Relaxed crystal structures

CaAs2P (C2/m), relaxed in r2SCAN+rVV10:
{"group": "C2/m", "cell": {"a": 8.925, "b": 7.459, "c": 5.727, "beta": 112.57}, "sites": [["Ca", "4i", 0.1694, 0, 0.3511], ["As", "8j", 0.1325, 0.2382, 0.7971], ["P", "4i", 0.4934, 0, 0.8006]]}

BaSb2P (C2/m), relaxed in r2SCAN+rVV10:
{"group": "C2/m", "cell": {"a": 10.67, "b": 8.271, "c": 6.259, "beta": 113.67}, "sites": [["Ba", "4i", 0.1785, 0, 0.3516], ["Sb", "8j", 0.121, 0.2365, 0.8037], ["P", "4i", 0.4971, 0, 0.818]]}

SrSb2P (C2/m), relaxed in r2SCAN+rVV10:
{"group": "C2/m", "cell": {"a": 10.082, "b": 8.148, "c": 6.148, "beta": 112.8}, "sites": [["Sr", "4i", 0.1802, 0, 0.3506], ["Sb", "8j", 0.1204, 0.2327, 0.7931], ["P", "4i", 0.4898, 0, 0.8114]]}

BaAs2P (C2/m), relaxed in r2SCAN+rVV10:
{"group": "C2/m", "cell": {"a": 10.057, "b": 7.659, "c": 5.986, "beta": 113.72}, "sites": [["Ba", "4i", 0.1682, 0, 0.3479], ["As", "8j", 0.1326, 0.2417, 0.8199], ["P", "4i", 0.5101, 0, 0.8182]]}

CaP3 (C2/m), relaxed in r2SCAN+rVV10:
{"group": "C2/m", "cell": {"a": 8.636, "b": 7.201, "c": 5.573, "beta": 112.85}, "sites": [["Ca", "4i", 0.1626, 0, 0.3583], ["P", "8j", 0.141, 0.2436, 0.81], ["P", "4i", 0.5029, 0, 0.8]]}

CaAs2P (C2/m), relaxed in r2SCAN:
{"group": "C2/m", "cell": {"a": 8.95, "b": 7.505, "c": 5.781, "beta": 112.68}, "sites": [["Ca", "4i", 0.1698, 0, 0.3532], ["As", "8j", 0.1328, 0.2399, 0.7979], ["P", "4i", 0.4942, 0, 0.8027]]}
